Relaxed structures from a DFT study of these cases:
- a Ga dangling bond (backed by three N) with Si in place of the Ga near the interface of Al2SiO5 on GaN(0001)
- a Ga dangling bond (backed by three N) near the interface of Al2SiO5 on GaN(0001)

They can include metastable forms and reference structures, such as a clean host or a free molecule. Learned potentials proposed many of the starting structures, and made any amorphous part.

A periodic cell (Al30Ga74H3N75O76Si16), relaxed in r2SCAN:
274
Lattice="11.4785 0 0 -0.4415 11.47 0 0.5053 -0.5656 23.5528" pbc="T T T"
N 3.591 0.927 0.03
N 7.242 8.61 0.04
N 1.001 10.139 0.037
N 0.472 1.667 0.058
N 2.7 3.967 0.087
N 8.079 5.558 0.074
N 10.288 7.85 0.063
N 9.386 10.876 0.074
Ga 8.462 0.73 0.494
Ga 5.388 1.499 0.497
Ga 7.575 3.738 0.547
Ga 3.643 7.538 0.539
Ga 10.689 3.007 0.647
Ga 4.512 4.52 0.583
Ga 1.423 5.299 0.634
Ga 9.88 6.009 0.611
Ga 6.7 6.83 0.622
Ga 5.852 9.837 0.559
Ga 2.824 10.557 0.59
Ga 2.247 2.196 0.69
Ga 0.591 8.335 0.655
Ga 8.94 9.085 0.719
Ga -0.325 11.383 0.715
N 8.475 0.695 2.477
N 5.401 1.451 2.479
N 7.603 3.747 2.515
N 3.622 7.566 2.536
N 5.851 9.886 2.525
N 2.298 2.197 2.615
N 10.695 2.985 2.593
N 4.515 4.505 2.555
N 1.432 5.3 2.585
N 9.83 6.043 2.569
N 6.728 6.814 2.58
N 0.569 8.337 2.588
N 8.952 9.105 2.636
N 2.764 10.622 2.554
N -0.338 11.383 2.633
Ga 6.72 0.192 3.167
Ga 3.65 0.929 3.197
Ga 0.534 1.707 3.25
Ga 8.915 2.474 3.172
Ga 5.838 3.234 3.163
Ga 2.756 4.003 3.198
Ga 11.147 4.773 3.217
Ga 8.05 5.532 3.183
Ga 4.952 6.294 3.175
Ga 1.89 7.068 3.236
Ga 10.281 7.82 3.227
Ga 7.16 8.598 3.2
Ga 4.086 9.345 3.178
Ga 1.011 10.119 3.236
Ga 9.356 10.905 3.218
N 6.725 0.188 5.13
N 8.93 2.473 5.13
N 5.839 3.238 5.125
N 8.053 5.534 5.144
N 4.954 6.299 5.137
N 4.08 9.357 5.145
N 3.636 0.937 5.157
N 0.544 1.705 5.196
N 2.749 3.997 5.158
N 11.149 4.769 5.164
N 1.874 7.07 5.184
N 10.276 7.835 5.172
N 7.161 8.6 5.151
N 0.996 10.126 5.185
N 9.372 10.901 5.162
Ga 11.582 -0.082 5.825
Ga 8.488 0.698 5.786
Ga 5.398 1.462 5.778
Ga 2.318 2.216 5.814
Ga 10.693 2.987 5.789
Ga 7.603 3.745 5.767
Ga 4.517 4.519 5.775
Ga 1.437 5.279 5.8
Ga 9.823 6.048 5.781
Ga 6.715 6.811 5.774
Ga 3.648 7.575 5.8
Ga 0.558 8.348 5.832
Ga 8.931 9.107 5.774
Ga 5.839 9.872 5.79
Ga 2.764 10.624 5.822
N 8.502 0.696 7.735
N 5.387 1.469 7.728
N 10.701 2.991 7.742
N 7.606 3.741 7.723
N 4.509 4.524 7.73
N 1.439 5.285 7.749
N 9.833 6.057 7.73
N 6.714 6.816 7.731
N 3.645 7.572 7.748
N 8.938 9.106 7.718
N 5.842 9.872 7.75
N 11.576 -0.088 7.79
N 2.311 2.213 7.787
N 0.561 8.365 7.792
N 2.758 10.619 7.789
Ga 6.724 0.204 8.341
Ga 8.055 5.541 8.312
Ga 3.646 0.928 8.413
Ga 0.525 1.704 8.395
Ga 8.941 2.478 8.372
Ga 5.825 3.257 8.364
Ga 2.757 4.016 8.397
Ga 11.153 4.776 8.364
Ga 4.951 6.295 8.405
Ga 1.887 7.069 8.398
Ga 10.258 7.85 8.373
Ga 7.187 8.598 8.372
Ga 4.084 9.333 8.43
Ga 9.354 10.867 8.403
Ga 0.997 10.146 8.473
N 8.075 5.548 10.239
N 6.721 0.23 10.265
N 8.955 2.478 10.334
N 5.815 3.272 10.312
N 11.155 4.789 10.319
N 1.873 7.077 10.334
N 10.206 7.913 10.345
N 7.293 8.612 10.343
N 3.643 0.919 10.386
N 0.494 1.691 10.361
N 2.743 4.019 10.368
N 4.957 6.288 10.366
N 4.109 9.301 10.384
N 9.298 10.769 10.385
N 0.991 10.177 10.488
Ga 5.41 1.47 10.938
Ga 2.285 2.209 10.887
Ga 7.602 3.789 10.853
Ga 9.813 6.074 10.872
Ga 6.748 6.803 10.899
Ga 5.888 9.888 10.907
Ga 8.454 0.693 10.956
Ga 10.698 3.019 10.977
Ga 1.431 5.314 10.969
Ga 0.555 8.348 10.966
Ga 11.478 -0.082 11.05
Ga 4.51 4.526 11.053
Ga 3.637 7.536 11.122
Ga 2.834 10.591 11.116
Si 8.941 9.058 11.156
O 5.965 10.371 12.617
O 2.228 2.093 12.748
O 7.581 3.813 12.7
O 9.783 5.681 12.709
O 6.813 6.378 12.675
O 8.351 1.06 12.823
O 5.456 1.814 12.798
O 0.96 8.178 12.764
O 11.086 0.372 12.891
O 11.096 3.161 12.883
O 4.159 4.16 12.917
O 1.18 5.457 12.869
O 3.564 7.069 12.894
O 3.281 10.399 12.887
Al 7.118 2.242 13.407
Al 0.607 1.778 13.511
Al 11.133 4.835 13.492
Al 8.178 5.42 13.508
Al 3.864 2.232 13.601
Al 2.147 6.66 13.798
Al 9.503 0.134 13.864
O 8.111 10.059 14.006
Si 6.428 10.067 14.094
Si 0.535 8.82 14.189
Al 6.33 7.032 14.276
O 1.31 10.209 14.45
Si 2.857 10.782 14.379
Si 4.269 4.756 14.452
O 10.475 8.873 14.466
O 3.458 0.88 14.632
O 8.106 7.022 14.605
O 5.903 8.637 14.606
Al 8.818 8.615 14.832
O 8.747 4.471 14.877
O 5.553 5.587 14.857
O 7.113 2.39 15.078
O 4.078 3.242 15.135
O 2.943 5.51 15.104
O 1.145 7.542 15.09
O 6.468 -0.291 15.163
O 0.777 1.723 15.186
O 11.189 5.241 15.269
O 9.722 0.717 15.445
O 3.539 10.268 15.844
Si 9.756 4.747 16.03
Al 0.088 6.752 16.441
O 8.608 9.2 16.414
Al 5.603 -0.376 16.649
Al 1.059 0.817 16.567
Si 6.672 2.435 16.573
O 5.302 1.521 16.839
Al 3.621 2.404 16.754
O 10.099 3.354 16.843
O 0.752 10.573 16.884
Al 9.487 1.342 16.987
O 1.771 3.509 16.967
Al 2.774 5.047 16.969
O 9.689 6.106 16.956
O 6.608 3.889 17.216
O 2.684 0.976 17.295
O 1.457 6.181 17.424
O 11.148 8.146 17.413
Al 2.648 10.633 17.394
O 7.777 1.602 17.521
Al 11.707 3.235 17.691
O 4.007 3.89 17.749
O 3.886 6.615 17.692
O 6.704 6.783 17.728
Si 8.138 9.691 17.823
O 6.526 10.128 17.754
O 11.301 1.383 17.873
Si 0.382 9.42 17.982
O 9.366 -0.291 18.214
Al 8.425 6.735 18.226
O 2.018 9.055 18.201
O 4.205 10.806 18.215
Si 5.316 6.901 18.522
Al 2.407 7.325 18.451
Al 5.563 4.084 18.591
O 8.434 8.444 18.828
O 11.309 4.105 19.142
Al 10.741 0.148 19.248
Al 5.441 10.065 19.215
O 11.235 10.193 19.219
O 8.818 5.31 19.273
O 4.965 8.306 19.279
Al 7.538 1.726 19.38
O 9.159 2.543 19.451
O 5.381 5.586 19.549
O 6.198 2.816 19.635
Si 9.758 4.09 19.657
O 7.096 0.077 19.956
O 2.068 6.959 20.055
O 10.681 0.9 20.9
O 5.354 10.026 21.08
O 1.748 -0.37 21.298
O 7.661 1.967 21.343
O 1.417 2.568 21.306
O 10.127 3.813 21.285
O 2.332 4.725 21.31
O 9.393 7.303 21.297
O 6.36 7.495 21.342
O 8.046 9.859 21.34
O 4.611 2.606 21.416
O 2.933 9.045 21.358
Al 9.435 2.143 21.532
Si 6.241 2.931 21.513
O 6.7 4.474 21.497
Al 5.675 5.873 21.503
O 0.281 6.021 21.47
Si 2.427 6.353 21.497
O 4.058 6.679 21.502
Al 4.613 8.437 21.524
O 0.239 8.646 21.451
Si 6.759 10.806 21.474
Al 0.463 4.232 21.576
Al 7.935 8.141 21.689
Al 0.83 0.99 21.754
Al 3.052 3.203 21.793
Si 1.525 9.593 21.813
Si 10.877 7.315 21.857
H 4.047 0.364 22.562
H 8.548 5.005 22.607
H 9.896 10.233 22.608
N 7.182 -0.339 23.251
N 9.47 1.938 23.428
N 6.318 2.695 23.419
N 2.32 6.524 23.371
N 11.697 4.172 23.516
N 5.479 5.718 23.528
N 4.634 8.74 23.492

A periodic cell (Al30Ga74H3N75O76Si16, charge +1, net moment 1 μB), relaxed in r2SCAN:
274
Lattice="11.4785 0 0 -0.4415 11.47 0 0.5053 -0.5656 23.5528" pbc="T T T"
N 3.587 0.926 0.035
N 0.995 10.139 0.043
N 0.468 1.667 0.066
N 2.696 3.967 0.091
N 8.074 5.556 0.083
N 10.282 7.849 0.068
N 7.237 8.608 0.054
N 9.382 10.874 0.084
Ga 8.458 0.729 0.496
Ga 5.385 1.496 0.496
Ga 7.571 3.736 0.549
Ga 3.638 7.536 0.539
Ga 10.686 3.007 0.649
Ga 4.508 4.519 0.583
Ga 1.419 5.3 0.634
Ga 9.876 6.008 0.613
Ga 6.694 6.827 0.628
Ga 5.848 9.837 0.564
Ga 2.818 10.557 0.592
Ga 2.244 2.196 0.691
Ga 0.587 8.334 0.657
Ga 8.937 9.084 0.726
Ga -0.329 11.382 0.719
N 8.47 0.694 2.485
N 5.396 1.45 2.483
N 7.597 3.747 2.522
N 3.616 7.565 2.542
N 5.846 9.885 2.534
N 2.292 2.197 2.619
N 10.689 2.986 2.599
N 4.509 4.504 2.559
N 1.426 5.3 2.59
N 9.824 6.044 2.576
N 6.722 6.813 2.59
N 0.562 8.337 2.595
N 8.947 9.104 2.647
N 2.757 10.622 2.56
N -0.344 11.383 2.641
Ga 6.713 0.192 3.167
Ga 3.644 0.929 3.194
Ga 0.529 1.707 3.248
Ga 8.909 2.474 3.171
Ga 5.832 3.234 3.161
Ga 2.75 4.002 3.195
Ga 11.142 4.773 3.216
Ga 8.045 5.531 3.184
Ga 4.945 6.293 3.173
Ga 1.883 7.067 3.235
Ga 10.276 7.819 3.228
Ga 7.153 8.597 3.201
Ga 4.079 9.344 3.176
Ga 1.005 10.118 3.236
Ga 9.35 10.906 3.219
N 6.718 0.189 5.138
N 8.923 2.473 5.136
N 5.832 3.238 5.128
N 4.946 6.298 5.141
N 3.629 0.938 5.16
N 0.537 1.705 5.201
N 2.742 3.997 5.16
N 11.14 4.77 5.17
N 8.047 5.534 5.154
N 1.865 7.071 5.19
N 10.268 7.835 5.184
N 7.154 8.6 5.163
N 4.072 9.357 5.15
N 0.988 10.125 5.194
N 9.365 10.901 5.174
Ga 11.576 -0.079 5.819
Ga 8.48 0.701 5.783
Ga 5.389 1.464 5.774
Ga 2.312 2.218 5.809
Ga 10.686 2.987 5.785
Ga 7.595 3.743 5.764
Ga 4.508 4.517 5.771
Ga 1.431 5.278 5.795
Ga 9.816 6.046 5.78
Ga 6.706 6.808 5.768
Ga 3.641 7.574 5.795
Ga 0.552 8.348 5.83
Ga 8.924 9.107 5.768
Ga 5.828 9.874 5.784
Ga 2.757 10.626 5.816
N 8.494 0.697 7.745
N 5.378 1.47 7.729
N 10.693 2.993 7.744
N 7.597 3.741 7.726
N 4.5 4.523 7.731
N 1.431 5.283 7.748
N 9.826 6.06 7.743
N 6.703 6.814 7.738
N 3.636 7.571 7.748
N 8.927 9.107 7.735
N 11.566 -0.084 7.797
N 2.303 2.213 7.787
N 0.549 8.365 7.806
N 5.83 9.873 7.757
N 2.748 10.62 7.789
Ga 6.711 0.209 8.337
Ga 8.045 5.537 8.308
Ga 7.163 8.594 8.336
Ga 3.638 0.93 8.41
Ga 0.52 1.712 8.389
Ga 8.935 2.484 8.37
Ga 5.816 3.257 8.361
Ga 2.75 4.015 8.394
Ga 11.15 4.773 8.361
Ga 4.936 6.292 8.402
Ga 1.882 7.063 8.391
Ga 10.253 7.846 8.352
Ga 4.067 9.331 8.423
Ga 9.35 10.88 8.372
Ga 0.992 10.15 8.467
N 8.067 5.547 10.238
N 6.711 0.233 10.263
N 8.95 2.476 10.337
N 5.807 3.275 10.312
N 11.148 4.794 10.319
N 1.862 7.073 10.327
N 7.282 8.614 10.347
N 3.634 0.92 10.385
N 0.483 1.695 10.357
N 2.733 4.021 10.367
N 4.946 6.289 10.367
N 10.175 7.932 10.382
N 4.094 9.296 10.378
N 9.287 10.758 10.408
N 0.979 10.182 10.484
Ga 5.397 1.477 10.94
Ga 2.279 2.213 10.887
Ga 7.591 3.786 10.855
Ga 9.8 6.053 10.878
Ga 6.729 6.776 10.9
Si 8.905 9.081 10.925
Ga 5.849 9.906 10.903
Ga 8.426 0.712 10.967
Ga 10.692 3.022 10.985
Ga 1.425 5.312 10.977
Ga 0.573 8.355 10.961
Ga 11.495 -0.064 11.056
Ga 4.497 4.522 11.057
Ga 3.625 7.535 11.127
Ga 2.827 10.596 11.118
O 5.961 10.369 12.609
O 2.219 2.094 12.745
O 7.576 3.822 12.702
O 9.787 5.695 12.714
O 6.85 6.413 12.679
O 0.979 8.177 12.742
O 8.343 1.06 12.826
O 5.455 1.812 12.798
O 11.078 0.368 12.884
O 11.087 3.16 12.884
O 4.156 4.156 12.917
O 1.177 5.449 12.872
O 3.566 7.056 12.893
O 3.281 10.384 12.879
Al 7.112 2.249 13.414
Al 0.603 1.778 13.518
Al 11.129 4.832 13.506
Al 8.187 5.416 13.52
Al 3.857 2.227 13.602
Al 2.159 6.635 13.809
Al 9.499 0.137 13.869
O 8.144 10.014 13.896
Si 6.451 10.058 14.076
Si 0.542 8.806 14.167
Al 6.345 7.029 14.294
O 10.464 8.86 14.35
O 1.315 10.191 14.445
Si 2.86 10.769 14.373
Si 4.28 4.745 14.456
O 3.45 0.868 14.616
O 8.121 7.021 14.625
O 5.923 8.637 14.601
O 5.574 5.571 14.84
Al 8.836 8.613 14.841
O 8.781 4.462 14.869
O 7.128 2.401 15.081
O 4.087 3.231 15.135
O 2.958 5.504 15.109
O 1.135 7.527 15.069
O 6.532 -0.302 15.16
O 0.771 1.72 15.189
O 11.204 5.233 15.277
O 9.707 0.713 15.446
O 3.564 10.266 15.827
Si 9.772 4.738 16.041
Al 0.099 6.744 16.444
O 8.628 9.293 16.372
Al 5.638 -0.384 16.641
Al 1.087 0.843 16.582
Si 6.694 2.437 16.578
O 5.327 1.513 16.826
Al 3.659 2.4 16.764
O 10.109 3.35 16.858
O 0.778 10.595 16.875
Al 9.502 1.334 16.998
O 1.769 3.513 16.986
Al 2.78 5.043 16.987
O 9.699 6.101 16.96
O 6.621 3.891 17.219
O 2.716 0.983 17.294
O 11.151 8.175 17.349
O 1.465 6.189 17.427
Al 2.671 10.635 17.383
O 7.792 1.603 17.526
Al 11.711 3.24 17.722
O 4.023 3.888 17.748
O 3.894 6.607 17.692
O 6.711 6.781 17.721
O 6.543 10.128 17.749
Si 8.158 9.708 17.809
O 11.318 1.386 17.884
Si 0.395 9.429 17.956
O 9.381 -0.28 18.22
Al 8.429 6.724 18.228
O 2.028 9.054 18.18
O 4.226 10.802 18.199
Si 5.325 6.9 18.52
Al 2.422 7.331 18.455
Al 5.578 4.086 18.598
O 8.467 8.442 18.779
O 11.308 4.112 19.168
Al 5.453 10.064 19.214
O 11.245 10.184 19.202
Al 10.758 0.143 19.258
O 8.814 5.306 19.277
O 4.972 8.307 19.269
Al 7.543 1.721 19.387
O 9.162 2.542 19.463
O 6.201 2.811 19.636
O 5.391 5.589 19.55
Si 9.753 4.09 19.674
O 7.102 0.069 19.954
O 2.066 6.963 20.055
O 10.682 0.896 20.907
O 5.352 10.024 21.08
O 1.744 -0.371 21.301
O 7.658 1.959 21.349
O 1.413 2.568 21.311
O 10.117 3.816 21.301
O 2.328 4.726 21.312
O 9.387 7.3 21.301
O 6.356 7.495 21.349
O 8.043 9.849 21.342
O 4.609 2.606 21.418
O 2.928 9.043 21.364
Al 9.432 2.139 21.537
Si 6.239 2.927 21.516
O 6.696 4.471 21.502
Al 5.672 5.872 21.506
O 0.283 6.025 21.476
Si 2.421 6.354 21.498
O 4.054 6.68 21.505
Al 4.609 8.438 21.532
O 0.23 8.65 21.456
Si 6.759 10.8 21.476
Al 0.46 4.233 21.575
Al 7.931 8.135 21.707
Al 0.83 0.991 21.761
Al 3.05 3.204 21.794
Si 1.519 9.593 21.817
Si 10.872 7.317 21.861
H 4.042 0.362 22.567
H 8.542 5.004 22.615
H 9.893 10.229 22.617
N 7.179 -0.343 23.255
N 9.466 1.936 23.435
N 6.315 2.693 23.425
N 2.316 6.524 23.376
N 11.693 4.173 23.521
N 5.475 5.718 23.535
N 4.63 8.74 23.5

A periodic cell (Al30Ga74H3N75O76Si16, charge +2), relaxed in r2SCAN:
274
Lattice="11.4785 0 0 -0.4415 11.47 0 0.5053 -0.5656 23.5528" pbc="T T T"
N 3.585 0.926 0.036
N 0.992 10.139 0.049
N 0.465 1.667 0.07
N 2.694 3.968 0.091
N 8.071 5.557 0.092
N 10.279 7.85 0.074
N 7.236 8.608 0.066
N 9.379 10.873 0.094
Ga 8.455 0.728 0.498
Ga 5.383 1.495 0.493
Ga 7.568 3.736 0.547
Ga 3.635 7.536 0.535
Ga 10.683 3.01 0.645
Ga 4.504 4.518 0.581
Ga 1.416 5.3 0.629
Ga 9.874 6.008 0.612
Ga 6.691 6.828 0.632
Ga 5.846 9.839 0.565
Ga 2.815 10.558 0.588
Ga 2.242 2.197 0.687
Ga 0.584 8.335 0.657
Ga 8.937 9.083 0.733
Ga -0.332 11.383 0.721
N 8.467 0.694 2.494
N 5.392 1.451 2.485
N 7.593 3.748 2.526
N 3.612 7.566 2.545
N 5.843 9.886 2.543
N 2.29 2.199 2.619
N 10.685 2.988 2.601
N 4.505 4.504 2.561
N 1.423 5.301 2.591
N 9.821 6.046 2.584
N 6.718 6.815 2.6
N 0.557 8.338 2.602
N 2.754 10.623 2.562
N -0.349 11.385 2.649
N 8.943 9.105 2.662
Ga 6.708 0.195 3.163
Ga 3.64 0.931 3.189
Ga 0.526 1.712 3.241
Ga 8.906 2.478 3.166
Ga 5.827 3.235 3.156
Ga 2.747 4.003 3.189
Ga 11.14 4.774 3.21
Ga 8.042 5.53 3.179
Ga 4.939 6.292 3.168
Ga 1.881 7.066 3.23
Ga 10.273 7.82 3.23
Ga 7.149 8.599 3.202
Ga 4.073 9.345 3.17
Ga 1.003 10.12 3.23
Ga 9.346 10.908 3.22
N 6.711 0.193 5.142
N 8.919 2.477 5.137
N 5.827 3.241 5.129
N 4.94 6.299 5.142
N 3.624 0.941 5.16
N 0.534 1.711 5.2
N 2.737 4 5.16
N 11.137 4.771 5.171
N 8.042 5.534 5.158
N 1.861 7.072 5.192
N 10.263 7.838 5.205
N 7.15 8.602 5.183
N 4.065 9.359 5.151
N 0.986 10.127 5.195
N 9.36 10.902 5.193
Ga 11.582 -0.072 5.803
Ga 8.469 0.712 5.77
Ga 5.38 1.47 5.77
Ga 2.309 2.222 5.804
Ga 10.682 2.989 5.78
Ga 7.587 3.743 5.759
Ga 4.502 4.518 5.766
Ga 1.428 5.278 5.791
Ga 9.811 6.038 5.77
Ga 6.697 6.8 5.755
Ga 3.637 7.575 5.79
Ga 0.558 8.351 5.819
Ga 8.919 9.109 5.76
Ga 5.815 9.883 5.772
Ga 2.755 10.632 5.81
N 8.482 0.711 7.744
N 5.371 1.475 7.729
N 10.687 2.995 7.745
N 7.59 3.744 7.727
N 4.494 4.525 7.731
N 1.425 5.285 7.749
N 9.82 6.053 7.747
N 6.692 6.807 7.74
N 3.632 7.573 7.748
N 11.572 -0.075 7.794
N 2.3 2.217 7.787
N 0.551 8.37 7.811
N 8.919 9.111 7.8
N 5.814 9.883 7.757
N 2.742 10.626 7.788
Ga 6.699 0.219 8.334
Ga 8.036 5.532 8.307
Ga 10.274 7.822 8.295
Ga 7.112 8.586 8.28
Ga 9.357 10.928 8.307
Ga 3.632 0.936 8.409
Ga 0.522 1.726 8.388
Ga 8.93 2.498 8.372
Ga 5.807 3.261 8.361
Ga 2.745 4.018 8.394
Ga 11.152 4.768 8.364
Ga 4.922 6.287 8.403
Ga 1.884 7.057 8.391
Ga 4.05 9.333 8.422
Ga 0.993 10.158 8.465
N 8.061 5.549 10.237
N 6.704 0.239 10.259
N 8.947 2.478 10.339
N 5.8 3.282 10.313
N 11.141 4.8 10.321
N 1.852 7.074 10.325
N 3.629 0.923 10.387
N 0.477 1.7 10.356
N 2.726 4.027 10.369
N 4.938 6.292 10.37
N 10.151 7.949 10.436
N 7.271 8.617 10.37
N 4.086 9.296 10.377
N 9.283 10.763 10.434
Si 8.894 9.103 10.52
N 0.974 10.189 10.479
Ga 5.388 1.488 10.944
Ga 2.276 2.22 10.892
Ga 7.582 3.784 10.862
Ga 9.786 6.034 10.893
Ga 6.715 6.749 10.913
Ga 5.817 9.932 10.912
Ga 8.4 0.731 10.979
Ga 10.689 3.025 10.995
Ga 1.419 5.314 10.99
Ga 0.594 8.369 10.97
Ga 11.518 -0.051 11.07
Ga 4.486 4.522 11.068
Ga 3.617 7.536 11.138
Ga 2.824 10.604 11.124
O 5.954 10.39 12.61
O 2.215 2.094 12.745
O 7.576 3.822 12.706
O 9.788 5.701 12.721
O 6.869 6.423 12.686
O 0.989 8.178 12.734
O 8.343 1.056 12.829
O 5.457 1.812 12.8
O 11.079 0.366 12.88
O 11.084 3.158 12.885
O 4.153 4.149 12.923
O 1.172 5.443 12.879
O 3.564 7.042 12.893
O 3.277 10.359 12.875
Al 7.113 2.248 13.424
Al 0.603 1.78 13.529
Al 11.124 4.827 13.525
Al 8.193 5.409 13.538
Al 3.855 2.219 13.606
Al 2.17 6.61 13.827
O 8.166 9.974 13.817
Al 9.501 0.124 13.868
Si 6.468 10.05 14.063
Si 0.548 8.794 14.164
Al 6.351 7.02 14.309
O 10.462 8.838 14.304
O 1.316 10.177 14.448
Si 2.863 10.754 14.373
Si 4.288 4.73 14.467
O 3.449 0.853 14.601
O 8.126 7.007 14.641
O 5.93 8.632 14.579
O 5.588 5.554 14.835
Al 8.847 8.6 14.838
O 8.823 4.447 14.861
O 7.146 2.405 15.085
O 4.097 3.215 15.138
O 2.969 5.492 15.119
O 1.139 7.516 15.061
O 6.581 -0.316 15.16
O 0.775 1.722 15.196
O 11.222 5.23 15.29
O 9.707 0.705 15.438
O 3.582 10.26 15.818
Si 9.791 4.73 16.054
O 8.619 9.334 16.336
Al 0.107 6.742 16.45
Al 5.666 -0.396 16.637
Al 1.111 0.866 16.599
Si 6.718 2.435 16.586
O 5.355 1.504 16.821
Al 3.7 2.393 16.778
O 10.119 3.348 16.878
O 0.799 10.614 16.877
Al 9.519 1.318 17
O 1.763 3.517 17.016
Al 2.78 5.036 17.008
O 9.707 6.098 16.964
O 6.637 3.89 17.223
O 2.745 0.989 17.295
O 11.154 8.198 17.307
O 1.47 6.195 17.435
Al 2.687 10.635 17.379
O 7.812 1.601 17.531
O 4.04 3.886 17.748
O 3.898 6.601 17.699
O 6.713 6.78 17.717
O 6.553 10.123 17.745
Al 11.712 3.242 17.759
Si 8.169 9.711 17.793
O 11.329 1.386 17.897
Si 0.406 9.436 17.942
O 9.396 -0.283 18.212
Al 8.431 6.718 18.228
O 2.036 9.053 18.169
O 4.242 10.798 18.191
Si 5.33 6.899 18.523
Al 2.431 7.335 18.461
Al 5.594 4.089 18.603
O 8.49 8.44 18.746
O 11.307 4.115 19.205
Al 5.463 10.064 19.215
O 11.254 10.174 19.197
Al 10.767 0.132 19.266
O 8.808 5.305 19.281
O 4.977 8.307 19.271
Al 7.547 1.715 19.392
O 9.16 2.543 19.483
O 6.205 2.806 19.637
O 5.401 5.59 19.555
Si 9.744 4.093 19.694
O 7.111 0.059 19.95
O 2.066 6.969 20.059
O 10.68 0.89 20.912
O 5.353 10.025 21.082
O 1.742 -0.37 21.305
O 1.41 2.569 21.314
O 10.102 3.82 21.321
O 2.326 4.728 21.312
O 9.383 7.299 21.306
O 8.045 9.846 21.348
O 7.649 1.944 21.358
O 4.607 2.605 21.419
O 6.356 7.495 21.357
O 2.928 9.044 21.373
Al 9.427 2.135 21.539
Si 6.237 2.923 21.518
O 6.696 4.466 21.506
Al 5.673 5.87 21.508
O 0.281 6.028 21.481
Si 2.42 6.355 21.5
O 4.055 6.679 21.509
Al 4.609 8.439 21.534
O 0.226 8.652 21.463
Si 6.761 10.799 21.478
Al 0.454 4.234 21.566
Al 7.93 8.133 21.719
Al 0.828 0.991 21.764
Al 3.047 3.205 21.792
Si 1.517 9.594 21.819
Si 10.869 7.318 21.864
H 4.04 0.363 22.567
H 8.54 5.006 22.624
H 9.89 10.226 22.627
N 7.179 -0.346 23.26
N 9.462 1.933 23.44
N 6.311 2.691 23.429
N 2.315 6.525 23.379
N 11.69 4.174 23.522
N 5.475 5.717 23.541
N 4.629 8.741 23.505
